Relaxed structures from a DFT study of these cases:
- a single Mo adatom on bare tetragonal W2N(001), of the β-Mo2N type
- a 2-atom Mo cluster on bare tetragonal W2N(001), of the β-Mo2N type
- a 3-atom Mo cluster on bare tetragonal W2N(001), of the β-Mo2N type
- a 4-atom Mo cluster on bare tetragonal W2N(001), of the β-Mo2N type
- a 5-atom Mo cluster on bare tetragonal W2N(001), of the β-Mo2N type
- a 6-atom Mo cluster on bare tetragonal W2N(001), of the β-Mo2N type

They can include metastable forms and reference structures, such as a clean host or a free molecule. Learned potentials proposed many of the starting structures, and made any amorphous part.

A slab (Mo5N32W64, net moment 2.7 μB), relaxed in r2SCAN+rVV10 with the first 48 atoms held:
101
Lattice="12.1025 0 0 0 12.1025 0 0 0 24.8" pbc="T T F"
W 3.026 0 2
W 9.077 0 2
W 0 3.026 2
W 6.051 3.026 2
W 3.026 6.051 2
W 9.077 6.051 2
W 0 9.077 2
W 6.051 9.077 2
N 4.538 1.513 2.143
N 10.59 1.513 2.143
N 1.513 4.538 2.143
N 7.564 4.538 2.143
N 4.538 7.564 2.143
N 10.59 7.564 2.143
N 1.513 10.59 2.143
N 7.564 10.59 2.143
W 0 0 2.286
W 6.051 0 2.286
W 3.026 3.026 2.286
W 9.077 3.026 2.286
W 0 6.051 2.286
W 6.051 6.051 2.286
W 3.026 9.077 2.286
W 9.077 9.077 2.286
W 1.513 1.513 3.96
W 7.564 1.513 3.96
W 4.538 4.538 3.96
W 10.59 4.538 3.96
W 1.513 7.564 3.96
W 7.564 7.564 3.96
W 4.538 10.59 3.96
W 10.59 10.59 3.96
N 3.026 0 4.103
N 9.077 0 4.103
N 0 3.026 4.103
N 6.051 3.026 4.103
N 3.026 6.051 4.103
N 9.077 6.051 4.103
N 0 9.077 4.103
N 6.051 9.077 4.103
W 4.538 1.513 4.246
W 10.59 1.513 4.246
W 1.513 4.538 4.246
W 7.564 4.538 4.246
W 4.538 7.564 4.246
W 10.59 7.564 4.246
W 1.513 10.59 4.246
W 7.564 10.59 4.246
W 3.051 9.049 5.878
W 12.057 0.051 5.964
N 1.512 1.517 6.079
N 7.568 1.512 6.061
W 9.071 3.029 6.104
W 3.056 3.051 6.11
N 4.553 4.533 6.073
N 10.589 4.541 6.061
W 6.081 5.985 6.069
W 12.084 6.037 6.096
N 1.51 7.596 6.109
N 7.56 7.559 6.056
W 9.064 9.1 6.128
N 4.543 10.58 6.073
N 10.594 10.609 6.075
W 6.072 12.098 6.136
W 9.072 0.002 6.347
W 3.165 0.146 6.278
W 12.083 2.998 6.328
W 6.096 3.05 6.35
W 3.011 6.045 6.308
W 9.016 5.995 6.329
W 11.971 8.974 6.349
W 6.138 9.169 6.309
N 3.145 9.194 7.931
W 1.576 10.655 7.896
W 10.592 1.521 7.981
W 1.551 4.496 8.041
W 7.563 4.545 7.996
W 7.537 10.583 8.004
N 12.047 0.063 8.069
W 4.515 1.511 8.065
W 7.592 1.539 8.059
W 10.554 4.447 8.058
W 4.464 4.685 8.131
W 10.539 7.545 8.053
W 4.451 7.557 8.094
W 7.534 7.586 8.056
W 10.541 10.443 8.133
W 4.566 10.783 8.145
W 1.667 1.476 8.155
W 1.351 7.262 8.183
N 3.078 3.05 8.313
N 11.957 5.911 8.318
N 6.121 6.029 8.26
N 6.154 0.072 8.391
N 9.043 3.018 8.381
N 8.984 9.06 8.379
Mo 0.193 9.147 9.655
Mo 3.131 6.456 9.811
Mo 2.667 9.169 9.906
Mo 2.805 11.823 9.879
Mo 0.378 11.604 10.049

A slab (Mo5N32W64, net moment 0.7 μB), relaxed in RPBE with the first 48 atoms held:
101
Lattice="12.1025 0 0 0 12.1025 0 0 0 24.8" pbc="T T F"
W 3.026 0 2
W 9.077 0 2
W 0 3.026 2
W 6.051 3.026 2
W 3.026 6.051 2
W 9.077 6.051 2
W 0 9.077 2
W 6.051 9.077 2
N 4.538 1.513 2.143
N 10.59 1.513 2.143
N 1.513 4.538 2.143
N 7.564 4.538 2.143
N 4.538 7.564 2.143
N 10.59 7.564 2.143
N 1.513 10.59 2.143
N 7.564 10.59 2.143
W 0 0 2.286
W 6.051 0 2.286
W 3.026 3.026 2.286
W 9.077 3.026 2.286
W 0 6.051 2.286
W 6.051 6.051 2.286
W 3.026 9.077 2.286
W 9.077 9.077 2.286
W 1.513 1.513 3.96
W 7.564 1.513 3.96
W 4.538 4.538 3.96
W 10.59 4.538 3.96
W 1.513 7.564 3.96
W 7.564 7.564 3.96
W 4.538 10.59 3.96
W 10.59 10.59 3.96
N 3.026 0 4.103
N 9.077 0 4.103
N 0 3.026 4.103
N 6.051 3.026 4.103
N 3.026 6.051 4.103
N 9.077 6.051 4.103
N 0 9.077 4.103
N 6.051 9.077 4.103
W 4.538 1.513 4.246
W 10.59 1.513 4.246
W 1.513 4.538 4.246
W 7.564 4.538 4.246
W 4.538 7.564 4.246
W 10.59 7.564 4.246
W 1.513 10.59 4.246
W 7.564 10.59 4.246
W 3.039 9.064 5.95
W 12.069 0.04 6.103
N 1.518 1.524 6.122
N 7.565 1.504 6.123
N 4.549 4.531 6.131
N 10.593 4.536 6.116
W 6.071 6.002 6.143
N 1.523 7.58 6.147
N 7.566 7.558 6.114
N 4.544 10.571 6.124
N 10.593 10.599 6.123
W 3.03 3.049 6.222
W 9.073 3.022 6.175
W 0.003 6.04 6.179
W 9.076 9.099 6.212
W 6.06 12.087 6.219
W 3.132 0.107 6.346
W 9.077 0.006 6.425
W 6.087 3.044 6.418
W 12.078 3 6.399
W 3.004 6.025 6.356
W 9.037 6.009 6.392
W 11.992 8.986 6.384
W 6.131 9.149 6.378
W 1.536 10.626 8.021
W 10.598 1.531 8.091
W 7.568 4.542 8.093
W 10.568 4.469 8.15
W 7.555 7.593 8.148
W 10.573 7.55 8.143
N 3.092 9.122 8.053
W 7.545 10.584 8.109
W 1.649 1.466 8.241
W 4.524 1.509 8.158
W 7.586 1.539 8.156
W 1.556 4.558 8.158
W 4.457 4.66 8.237
W 10.597 10.444 8.234
W 4.551 10.753 8.241
N 12.045 0.057 8.298
W 1.424 7.35 8.282
W 4.459 7.516 8.253
N 6.133 6.025 8.379
N 11.991 5.954 8.442
N 6.138 0.055 8.523
N 3.059 3.046 8.474
N 9.058 3.022 8.521
N 9.009 9.065 8.516
Mo 0.165 9.126 9.941
Mo 3.16 6.417 9.995
Mo 2.618 9.205 10.084
Mo 2.889 11.861 10.055
Mo 0.538 11.507 10.319

A slab (Mo5N32W64, net moment 0.1 μB), relaxed in r2SCAN+rVV10 with the first 48 atoms held:
101
Lattice="12.1025 0 0 0 12.1025 0 0 0 24.8" pbc="T T F"
W 3.026 0 2
W 9.077 0 2
W 0 3.026 2
W 6.051 3.026 2
W 3.026 6.051 2
W 9.077 6.051 2
W 0 9.077 2
W 6.051 9.077 2
N 4.538 1.513 2.143
N 10.59 1.513 2.143
N 1.513 4.538 2.143
N 7.564 4.538 2.143
N 4.538 7.564 2.143
N 10.59 7.564 2.143
N 1.513 10.59 2.143
N 7.564 10.59 2.143
W 0 0 2.286
W 6.051 0 2.286
W 3.026 3.026 2.286
W 9.077 3.026 2.286
W 0 6.051 2.286
W 6.051 6.051 2.286
W 3.026 9.077 2.286
W 9.077 9.077 2.286
W 1.513 1.513 3.96
W 7.564 1.513 3.96
W 4.538 4.538 3.96
W 10.59 4.538 3.96
W 1.513 7.564 3.96
W 7.564 7.564 3.96
W 4.538 10.59 3.96
W 10.59 10.59 3.96
N 3.026 0 4.103
N 9.077 0 4.103
N 0 3.026 4.103
N 6.051 3.026 4.103
N 3.026 6.051 4.103
N 9.077 6.051 4.103
N 0 9.077 4.103
N 6.051 9.077 4.103
W 4.538 1.513 4.246
W 10.59 1.513 4.246
W 1.513 4.538 4.246
W 7.564 4.538 4.246
W 4.538 7.564 4.246
W 10.59 7.564 4.246
W 1.513 10.59 4.246
W 7.564 10.59 4.246
W 9.039 3.065 5.967
W 0.04 12.063 5.97
W 6.037 0.011 6.126
N 1.512 1.504 6.076
N 7.565 1.522 6.075
W 3.042 3.014 6.126
N 4.533 4.542 6.064
N 10.582 4.536 6.075
W 6.038 6.066 6.11
W 12.092 6.068 6.125
N 1.516 7.559 6.064
N 7.561 7.568 6.064
W 3.042 9.062 6.109
W 9.087 9.062 6.125
N 4.544 10.585 6.064
N 10.598 10.591 6.075
W 3.036 0.007 6.335
W 6.043 3.021 6.334
W 0.123 3.148 6.319
W 3.068 6.093 6.348
W 9.084 6.061 6.334
W 6.01 9.035 6.349
W 12.098 9.069 6.334
W 8.958 11.983 6.317
W 4.54 1.513 7.988
W 10.589 1.513 7.952
N 9.034 3.068 8.024
W 7.564 4.541 7.997
W 4.538 7.565 7.999
W 10.59 7.567 7.988
W 1.515 10.588 7.996
N 0.044 12.059 8.028
W 7.504 1.366 8.144
W 1.576 1.659 8.144
W 1.506 4.532 8.066
W 4.599 4.537 8.066
W 10.736 4.603 8.143
W 7.566 7.505 8.066
W 1.512 7.625 8.066
W 10.443 10.529 8.143
W 4.48 10.592 8.067
W 7.572 10.598 8.064
N 3.119 3.073 8.359
N 0.048 6.145 8.357
N 6.03 6.073 8.365
N 9.029 8.987 8.358
N 3.048 9.057 8.365
N 5.961 12.055 8.36
Mo 9.277 0.203 9.826
Mo 11.905 2.83 9.819
Mo 11.812 0.29 10.097
Mo 9.364 2.741 10.093
Mo 10.595 1.525 11.727

A slab (Mo5N32W64), relaxed in RPBE with the first 48 atoms held:
101
Lattice="12.1025 0 0 0 12.1025 0 0 0 24.8" pbc="T T F"
W 3.026 0 2
W 9.077 0 2
W 0 3.026 2
W 6.051 3.026 2
W 3.026 6.051 2
W 9.077 6.051 2
W 0 9.077 2
W 6.051 9.077 2
N 4.538 1.513 2.143
N 10.59 1.513 2.143
N 1.513 4.538 2.143
N 7.564 4.538 2.143
N 4.538 7.564 2.143
N 10.59 7.564 2.143
N 1.513 10.59 2.143
N 7.564 10.59 2.143
W 0 0 2.286
W 6.051 0 2.286
W 3.026 3.026 2.286
W 9.077 3.026 2.286
W 0 6.051 2.286
W 6.051 6.051 2.286
W 3.026 9.077 2.286
W 9.077 9.077 2.286
W 1.513 1.513 3.96
W 7.564 1.513 3.96
W 4.538 4.538 3.96
W 10.59 4.538 3.96
W 1.513 7.564 3.96
W 7.564 7.564 3.96
W 4.538 10.59 3.96
W 10.59 10.59 3.96
N 3.026 0 4.103
N 9.077 0 4.103
N 0 3.026 4.103
N 6.051 3.026 4.103
N 3.026 6.051 4.103
N 9.077 6.051 4.103
N 0 9.077 4.103
N 6.051 9.077 4.103
W 4.538 1.513 4.246
W 10.59 1.513 4.246
W 1.513 4.538 4.246
W 7.564 4.538 4.246
W 4.538 7.564 4.246
W 10.59 7.564 4.246
W 1.513 10.59 4.246
W 7.564 10.59 4.246
N 1.515 1.507 6.13
N 7.562 1.519 6.13
W 9.043 3.06 6.072
N 4.537 4.54 6.12
N 10.584 4.541 6.13
N 1.514 7.563 6.12
N 7.563 7.565 6.119
N 4.54 10.589 6.12
N 10.595 10.588 6.129
W 0.034 12.069 6.073
W 6.035 0.015 6.199
W 3.042 3.01 6.199
W 6.044 6.058 6.18
W 12.088 6.068 6.199
W 3.033 9.07 6.18
W 9.092 9.061 6.199
W 3.031 0.005 6.407
W 6.045 3.02 6.407
W 0.102 3.128 6.38
W 3.061 6.086 6.411
W 9.082 6.057 6.407
W 6.016 9.042 6.411
W 12.097 9.071 6.407
W 8.975 12.001 6.379
W 4.539 1.513 8.098
W 10.589 1.513 8.108
W 7.552 4.551 8.105
W 4.539 7.564 8.102
W 10.59 7.564 8.098
W 1.525 10.577 8.105
W 7.524 1.375 8.243
W 1.553 1.65 8.243
N 9.03 3.072 8.168
W 1.494 4.52 8.162
W 4.585 4.543 8.157
W 10.727 4.579 8.243
W 7.559 7.518 8.157
W 1.518 7.61 8.157
W 4.493 10.585 8.157
W 7.583 10.608 8.161
W 10.452 10.55 8.242
N 0.047 12.056 8.17
N 3.108 3.07 8.482
N 0.044 6.133 8.482
N 6.028 6.075 8.506
N 9.033 8.995 8.482
N 3.049 9.053 8.506
N 5.969 12.058 8.482
Mo 9.268 0.191 10.013
Mo 11.913 2.836 10.011
Mo 11.827 0.274 10.265
Mo 9.35 2.752 10.264
Mo 10.594 1.519 11.92

A slab (Mo6N32W64), relaxed in PBEsol with the first 48 atoms held:
102
Lattice="12.1025 0 0 0 12.1025 0 0 0 24.8" pbc="T T F"
W 3.026 0 2
W 9.077 0 2
W 0 3.026 2
W 6.051 3.026 2
W 3.026 6.051 2
W 9.077 6.051 2
W 0 9.077 2
W 6.051 9.077 2
N 4.538 1.513 2.143
N 10.59 1.513 2.143
N 1.513 4.538 2.143
N 7.564 4.538 2.143
N 4.538 7.564 2.143
N 10.59 7.564 2.143
N 1.513 10.59 2.143
N 7.564 10.59 2.143
W 0 0 2.286
W 6.051 0 2.286
W 3.026 3.026 2.286
W 9.077 3.026 2.286
W 0 6.051 2.286
W 6.051 6.051 2.286
W 3.026 9.077 2.286
W 9.077 9.077 2.286
W 1.513 1.513 3.96
W 7.564 1.513 3.96
W 4.538 4.538 3.96
W 10.59 4.538 3.96
W 1.513 7.564 3.96
W 7.564 7.564 3.96
W 4.538 10.59 3.96
W 10.59 10.59 3.96
N 3.026 0 4.103
N 9.077 0 4.103
N 0 3.026 4.103
N 6.051 3.026 4.103
N 3.026 6.051 4.103
N 9.077 6.051 4.103
N 0 9.077 4.103
N 6.051 9.077 4.103
W 4.538 1.513 4.246
W 10.59 1.513 4.246
W 1.513 4.538 4.246
W 7.564 4.538 4.246
W 4.538 7.564 4.246
W 10.59 7.564 4.246
W 1.513 10.59 4.246
W 7.564 10.59 4.246
W 3.053 2.99 5.892
W 12.075 6.087 5.891
N 7.556 1.51 6.044
N 7.573 7.567 6.044
N 1.51 1.529 6.093
W 9.059 3.036 6.135
N 4.55 4.53 6.068
N 10.578 4.546 6.068
W 6.069 6.041 6.135
N 1.515 7.548 6.093
W 3.074 9.104 6.078
W 9.052 9.124 6.072
N 4.547 10.589 6.06
N 10.58 10.59 6.06
W 6.076 12.055 6.073
W 12.054 12.076 6.08
W 3.024 0.017 6.304
W 11.973 2.923 6.282
W 6.119 3.099 6.295
W 9.008 5.978 6.295
W 3.155 6.154 6.279
W 0.002 9.061 6.304
W 6.103 9.111 6.311
W 9.025 12.069 6.312
N 3.151 3.112 7.92
W 1.514 4.54 7.913
N 11.978 5.966 7.919
W 7.554 1.507 8.035
W 7.563 4.538 8.001
W 7.573 7.57 8.034
W 7.564 10.59 7.984
W 4.51 1.512 8.051
W 10.554 1.521 8.061
W 10.559 4.387 8.122
W 4.567 4.692 8.123
W 4.572 7.556 8.06
W 10.617 7.566 8.051
W 10.617 10.44 8.103
W 1.514 10.588 8.134
W 4.512 10.74 8.103
W 1.294 1.338 8.173
W 1.731 7.736 8.172
N 3.177 9.15 8.242
N 11.95 12.029 8.245
N 6.122 0.001 8.268
N 9.005 9.076 8.267
N 8.973 2.995 8.373
N 6.155 6.082 8.374
Mo 3.018 0.302 9.664
Mo 0.253 3.198 9.7
Mo 2.77 5.879 9.705
Mo 0.008 8.773 9.664
Mo 2.722 3.049 9.868
Mo 0.3 6.028 9.868

A slab (Mo6N32W64), relaxed in PBEsol with the first 48 atoms held:
102
Lattice="12.1025 0 0 0 12.1025 0 0 0 24.8" pbc="T T F"
W 3.026 0 2
W 9.077 0 2
W 0 3.026 2
W 6.051 3.026 2
W 3.026 6.051 2
W 9.077 6.051 2
W 0 9.077 2
W 6.051 9.077 2
N 4.538 1.513 2.143
N 10.59 1.513 2.143
N 1.513 4.538 2.143
N 7.564 4.538 2.143
N 4.538 7.564 2.143
N 10.59 7.564 2.143
N 1.513 10.59 2.143
N 7.564 10.59 2.143
W 0 0 2.286
W 6.051 0 2.286
W 3.026 3.026 2.286
W 9.077 3.026 2.286
W 0 6.051 2.286
W 6.051 6.051 2.286
W 3.026 9.077 2.286
W 9.077 9.077 2.286
W 1.513 1.513 3.96
W 7.564 1.513 3.96
W 4.538 4.538 3.96
W 10.59 4.538 3.96
W 1.513 7.564 3.96
W 7.564 7.564 3.96
W 4.538 10.59 3.96
W 10.59 10.59 3.96
N 3.026 0 4.103
N 9.077 0 4.103
N 0 3.026 4.103
N 6.051 3.026 4.103
N 3.026 6.051 4.103
N 9.077 6.051 4.103
N 0 9.077 4.103
N 6.051 9.077 4.103
W 4.538 1.513 4.246
W 10.59 1.513 4.246
W 1.513 4.538 4.246
W 7.564 4.538 4.246
W 4.538 7.564 4.246
W 10.59 7.564 4.246
W 1.513 10.59 4.246
W 7.564 10.59 4.246
W 9.07 3.031 5.83
W 0.061 12.042 5.961
N 1.509 1.507 6.074
N 7.568 1.515 6.089
W 3.04 3.037 6.113
N 4.532 4.548 6.064
N 10.588 4.535 6.088
W 0.02 6.076 6.098
W 5.98 6.122 6.058
N 1.512 7.575 6.05
N 7.554 7.57 6.064
W 3.021 9.081 6.1
W 9.067 9.062 6.112
N 4.528 10.591 6.051
N 10.596 10.594 6.074
W 6.027 12.082 6.098
W 5.953 2.923 6.272
W 0.134 3.147 6.282
W 3.051 6.086 6.321
W 9.18 6.149 6.271
W 0.002 9.096 6.324
W 6.017 9.052 6.321
W 8.958 11.97 6.284
W 3.007 12.101 6.324
W 10.589 1.519 7.867
N 9.089 3.021 7.874
W 7.576 4.528 8.022
W 1.54 7.616 8.043
W 4.521 7.582 7.973
W 1.517 10.585 7.979
W 4.488 10.563 8.043
N 0.054 12.052 8.037
W 4.592 1.567 8.073
W 1.482 1.664 8.141
W 1.501 4.512 8.074
W 4.657 4.453 8.114
W 7.651 7.444 8.114
W 10.537 7.507 8.073
W 7.591 10.598 8.074
W 10.441 10.619 8.141
W 7.425 1.419 8.183
W 10.68 4.67 8.184
N 5.96 6.142 8.192
N 3.065 3.05 8.29
N 0.097 6.135 8.271
N 9.055 9.036 8.289
N 5.968 12.005 8.274
N 3.023 9.08 8.36
Mo 9.259 0.293 9.727
Mo 11.806 2.839 9.733
Mo 6.481 3.162 9.757
Mo 8.94 5.619 9.761
Mo 9.144 2.956 9.89
Mo 11.724 0.368 9.993

A slab (Mo6N32W64), relaxed in PBEsol with the first 48 atoms held:
102
Lattice="12.1025 0 0 0 12.1025 0 0 0 24.8" pbc="T T F"
W 3.026 0 2
W 9.077 0 2
W 0 3.026 2
W 6.051 3.026 2
W 3.026 6.051 2
W 9.077 6.051 2
W 0 9.077 2
W 6.051 9.077 2
N 4.538 1.513 2.143
N 10.59 1.513 2.143
N 1.513 4.538 2.143
N 7.564 4.538 2.143
N 4.538 7.564 2.143
N 10.59 7.564 2.143
N 1.513 10.59 2.143
N 7.564 10.59 2.143
W 0 0 2.286
W 6.051 0 2.286
W 3.026 3.026 2.286
W 9.077 3.026 2.286
W 0 6.051 2.286
W 6.051 6.051 2.286
W 3.026 9.077 2.286
W 9.077 9.077 2.286
W 1.513 1.513 3.96
W 7.564 1.513 3.96
W 4.538 4.538 3.96
W 10.59 4.538 3.96
W 1.513 7.564 3.96
W 7.564 7.564 3.96
W 4.538 10.59 3.96
W 10.59 10.59 3.96
N 3.026 0 4.103
N 9.077 0 4.103
N 0 3.026 4.103
N 6.051 3.026 4.103
N 3.026 6.051 4.103
N 9.077 6.051 4.103
N 0 9.077 4.103
N 6.051 9.077 4.103
W 4.538 1.513 4.246
W 10.59 1.513 4.246
W 1.513 4.538 4.246
W 7.564 4.538 4.246
W 4.538 7.564 4.246
W 10.59 7.564 4.246
W 1.513 10.59 4.246
W 7.564 10.59 4.246
W 3.053 3 5.902
N 7.563 1.507 6.049
W 12.069 6.097 6.016
N 1.512 1.527 6.109
W 9.058 3.045 6.112
N 4.548 4.545 6.075
N 10.587 4.556 6.064
W 6.064 6.057 6.138
N 1.524 7.568 6.06
N 7.569 7.566 6.054
W 3.05 9.092 6.099
W 9.069 9.082 6.1
N 4.548 10.585 6.059
N 10.587 10.587 6.052
W 6.085 12.041 6.083
W 12.08 12.079 6.091
W 11.986 2.948 6.318
W 6.12 3.111 6.29
W 9.07 6.046 6.321
W 3.143 6.17 6.275
W 6.089 9.097 6.328
W 12.094 9.057 6.307
W 3.005 12.089 6.315
W 9.025 12.058 6.312
N 3.181 3.142 7.92
W 1.563 4.575 7.929
W 4.508 1.506 8.043
W 7.528 1.528 8.04
W 7.547 4.536 7.993
W 7.596 7.584 8.045
W 10.579 7.585 7.981
W 10.56 10.499 8.046
W 1.546 10.553 8.041
W 7.572 10.588 7.985
W 10.541 1.525 8.06
W 10.548 4.407 8.122
W 4.59 4.702 8.149
N 12.045 6.109 8.089
W 1.615 7.575 8.119
W 4.503 7.551 8.057
W 4.5 10.702 8.105
W 1.298 1.251 8.18
N 8.986 3.014 8.33
N 3.071 9.102 8.276
N 11.949 11.968 8.28
N 6.128 12.07 8.264
N 6.155 6.124 8.361
N 9.05 9.067 8.356
Mo 3.073 0.316 9.668
Mo 0.207 3.117 9.683
Mo 2.771 3.043 9.911
Mo 2.774 5.785 9.866
Mo 0.28 5.659 10.092
Mo 1.62 4.376 11.6

A slab (Mo6N32W64), relaxed in PBEsol with the first 48 atoms held:
102
Lattice="12.1025 0 0 0 12.1025 0 0 0 24.8" pbc="T T F"
W 3.026 0 2
W 9.077 0 2
W 0 3.026 2
W 6.051 3.026 2
W 3.026 6.051 2
W 9.077 6.051 2
W 0 9.077 2
W 6.051 9.077 2
N 4.538 1.513 2.143
N 10.59 1.513 2.143
N 1.513 4.538 2.143
N 7.564 4.538 2.143
N 4.538 7.564 2.143
N 10.59 7.564 2.143
N 1.513 10.59 2.143
N 7.564 10.59 2.143
W 0 0 2.286
W 6.051 0 2.286
W 3.026 3.026 2.286
W 9.077 3.026 2.286
W 0 6.051 2.286
W 6.051 6.051 2.286
W 3.026 9.077 2.286
W 9.077 9.077 2.286
W 1.513 1.513 3.96
W 7.564 1.513 3.96
W 4.538 4.538 3.96
W 10.59 4.538 3.96
W 1.513 7.564 3.96
W 7.564 7.564 3.96
W 4.538 10.59 3.96
W 10.59 10.59 3.96
N 3.026 0 4.103
N 9.077 0 4.103
N 0 3.026 4.103
N 6.051 3.026 4.103
N 3.026 6.051 4.103
N 9.077 6.051 4.103
N 0 9.077 4.103
N 6.051 9.077 4.103
W 4.538 1.513 4.246
W 10.59 1.513 4.246
W 1.513 4.538 4.246
W 7.564 4.538 4.246
W 4.538 7.564 4.246
W 10.59 7.564 4.246
W 1.513 10.59 4.246
W 7.564 10.59 4.246
W 3.058 3.05 6.041
W 9.037 3.055 6.04
W 6.014 6.09 6.011
W 12.045 6.075 5.982
N 1.512 7.571 6.049
N 7.548 7.571 6.037
N 4.559 10.586 6.039
W 6.112 12.058 6.038
N 1.54 1.502 6.088
N 7.575 1.491 6.064
N 10.569 4.542 6.086
N 4.549 4.552 6.097
W 3.068 9.062 6.106
W 9.057 9.065 6.125
N 10.602 10.579 6.072
W 0.102 12.05 6.216
W 3.039 0.01 6.319
W 0.012 3.025 6.261
W 6.07 3.036 6.301
W 9.051 6.046 6.308
W 3.105 6.147 6.278
W 6.062 9.086 6.333
W 12.083 9.05 6.303
W 9.007 11.984 6.297
W 10.555 1.498 7.783
W 1.455 4.641 7.857
W 4.666 1.415 7.953
W 7.46 4.579 7.961
W 4.55 7.458 8.022
W 10.542 7.536 7.959
W 7.61 7.603 8.037
W 1.431 10.519 8.05
W 4.481 10.559 8.035
W 7.557 10.616 7.99
W 7.69 1.668 8.115
N 11.939 6.088 8.071
W 1.633 7.589 8.096
W 10.596 10.485 8.117
W 1.753 1.753 8.161
W 4.229 4.338 8.182
W 10.386 4.344 8.181
N 6.016 6.024 8.177
N 3.061 9.093 8.329
N 6.135 12.082 8.253
N 9.035 9.086 8.362
N 8.443 3.427 9.145
N 3.663 2.424 9.213
N 0.047 10.671 9.413
Mo 12.019 0.507 9.502
Mo 0.035 3.221 9.782
Mo 2.803 5.993 9.869
Mo 9.767 2.271 9.986
Mo 0.381 5.679 10.016
Mo 2.522 3.657 10.208

A slab (Mo6N32W64, net moment 0.8 μB), relaxed in r2SCAN+rVV10 with the first 48 atoms held:
102
Lattice="12.1025 0 0 0 12.1025 0 0 0 24.8" pbc="T T F"
W 3.026 0 2
W 9.077 0 2
W 0 3.026 2
W 6.051 3.026 2
W 3.026 6.051 2
W 9.077 6.051 2
W 0 9.077 2
W 6.051 9.077 2
N 4.538 1.513 2.143
N 10.59 1.513 2.143
N 1.513 4.538 2.143
N 7.564 4.538 2.143
N 4.538 7.564 2.143
N 10.59 7.564 2.143
N 1.513 10.59 2.143
N 7.564 10.59 2.143
W 0 0 2.286
W 6.051 0 2.286
W 3.026 3.026 2.286
W 9.077 3.026 2.286
W 0 6.051 2.286
W 6.051 6.051 2.286
W 3.026 9.077 2.286
W 9.077 9.077 2.286
W 1.513 1.513 3.96
W 7.564 1.513 3.96
W 4.538 4.538 3.96
W 10.59 4.538 3.96
W 1.513 7.564 3.96
W 7.564 7.564 3.96
W 4.538 10.59 3.96
W 10.59 10.59 3.96
N 3.026 0 4.103
N 9.077 0 4.103
N 0 3.026 4.103
N 6.051 3.026 4.103
N 3.026 6.051 4.103
N 9.077 6.051 4.103
N 0 9.077 4.103
N 6.051 9.077 4.103
W 4.538 1.513 4.246
W 10.59 1.513 4.246
W 1.513 4.538 4.246
W 7.564 4.538 4.246
W 4.538 7.564 4.246
W 10.59 7.564 4.246
W 1.513 10.59 4.246
W 7.564 10.59 4.246
W 3.054 2.992 5.871
W 12.075 6.085 5.87
N 7.552 1.51 6.046
N 7.576 7.568 6.046
N 1.509 1.541 6.101
W 9.058 3.038 6.134
N 4.544 4.524 6.071
N 10.584 4.554 6.07
W 6.07 6.039 6.135
N 1.517 7.536 6.101
W 3.068 9.1 6.086
W 9.045 9.132 6.055
N 4.549 10.584 6.068
N 10.579 10.596 6.07
W 6.083 12.048 6.056
W 12.061 12.08 6.086
W 3.011 0 6.306
W 11.959 2.911 6.313
W 6.139 3.111 6.317
W 8.987 5.965 6.316
W 3.169 6.168 6.313
W 0.014 9.075 6.304
W 6.109 9.114 6.333
W 9.019 12.066 6.332
N 3.139 3.11 7.919
W 1.515 4.543 7.928
N 11.988 5.967 7.919
W 7.563 1.51 8.044
W 7.564 4.538 8.015
W 7.566 7.567 8.044
W 7.565 10.59 7.989
W 4.468 1.488 8.078
W 10.566 1.511 8.077
W 10.566 4.371 8.134
W 4.561 4.706 8.135
W 4.564 7.564 8.077
W 10.661 7.589 8.072
W 10.644 10.437 8.111
W 1.514 10.592 8.115
W 4.492 10.744 8.11
W 1.359 1.305 8.194
W 1.671 7.774 8.197
N 6.12 0.003 8.262
N 3.168 9.149 8.272
N 9.011 9.075 8.26
N 11.962 12.034 8.275
N 8.973 2.997 8.406
N 6.155 6.08 8.406
Mo 0.257 3.196 9.733
Mo 2.764 5.88 9.735
Mo 3.071 0.404 9.805
Mo 12.058 8.663 9.804
Mo 2.746 3.087 9.908
Mo 0.273 5.989 9.91
